Relaxed structures: Al0.4375Ga0.5625P0.6875Sb0.3125/GaAs0.125P0.875 on GaAs(001)

Each layer is strained to the substrate's lattice, and an alloy is one quasirandom cell.

A superlattice of the two layers (Al11As4Ga37P35Sb9), relaxed in r2SCAN:
96
Lattice="7.9917 0 0 0 7.9917 0 0 0 32.8707" pbc="T T T"
Ga 7.985 4.042 0.542
Ga 3.997 4.034 0.641
Al 0.133 7.952 0.654
Ga 3.852 7.933 0.763
Sb 1.958 4.038 2.184
Sb 6.029 4.053 2.197
P 1.947 7.927 2.193
Sb 6.02 7.93 2.177
Ga 1.879 1.865 3.565
Al 6.167 1.989 3.71
Al 1.978 6.121 3.766
Al 5.997 6.005 3.909
P 0.059 1.964 5.079
Sb 3.977 1.977 5.083
P 0.026 6.008 5.16
P 3.961 6.02 5.153
Al 0.013 0.022 6.45
Ga 0.035 3.953 6.424
Ga 3.973 4.102 6.549
Al 3.995 7.875 6.602
P 1.959 0.008 7.807
P 6.046 0.012 7.803
P 1.963 3.992 7.812
P 6.037 3.985 7.805
Ga 1.99 1.999 9.143
Ga 1.87 5.995 9.064
Al 6.153 6.011 9.075
Ga 6.003 1.977 9.175
P 3.967 1.949 10.495
P 0.023 1.988 10.494
P 0.028 6.03 10.483
Sb 3.984 6.003 10.528
Ga 0.015 4.026 11.725
Ga 3.984 3.815 11.893
Al 0.121 7.987 11.851
Ga 3.845 0.135 12.027
P 1.922 0.003 13.415
Sb 6.028 0 13.409
Sb 1.943 3.999 13.42
Sb 6.049 4.005 13.39
Ga 1.814 1.868 14.86
Al 1.991 6.143 14.936
Al 6.207 2.01 14.993
Al 5.971 5.996 15.06
Sb 3.972 1.993 16.297
P 0.013 6.017 16.297
P 3.96 6.022 16.333
P 0.046 1.979 16.415
Ga 0.032 4.042 17.667
Ga 7.954 7.953 17.682
Ga 3.953 4.122 17.757
Ga 4.042 7.883 17.773
P 6.013 4.037 18.993
P 1.967 4.047 19.06
As 1.975 7.958 19.068
P 6.023 7.955 19.058
Ga 6.037 2.015 20.295
Ga 1.947 2.051 20.348
Ga 6.023 5.98 20.388
Ga 1.968 5.956 20.452
As 4.004 2.011 21.666
P 7.977 2.013 21.678
P 4.007 5.983 21.691
P 7.978 5.984 21.74
Ga 7.986 0.01 23.003
Ga 4.002 4.036 23.036
Ga 7.982 3.989 23.02
Ga 3.997 7.953 23.018
P 1.992 -0.001 24.318
P 5.995 0 24.316
P 1.993 3.998 24.32
P 5.995 3.998 24.319
Ga 1.998 2.001 25.626
Ga 5.99 2.006 25.61
Ga 1.991 5.992 25.629
Ga 5.998 5.988 25.613
P 4.006 2.009 26.915
P 7.977 2.008 26.922
P 4.006 5.985 26.919
P 7.977 5.983 26.919
Ga 4.041 0.007 28.193
Ga 4.009 3.991 28.245
Ga 7.972 4.002 28.246
Ga 7.944 7.984 28.193
As 1.996 0 29.522
P 1.996 3.997 29.524
P 5.993 7.989 29.534
P 5.99 3.994 29.592
Ga 1.952 2.045 30.854
Ga 6.033 1.965 30.874
Ga 2.015 5.948 30.86
Ga 5.976 6.023 30.881
P 0.022 6.018 32.135
P 0.017 1.984 32.212
As 3.972 1.965 32.225
P 3.971 6.007 32.209
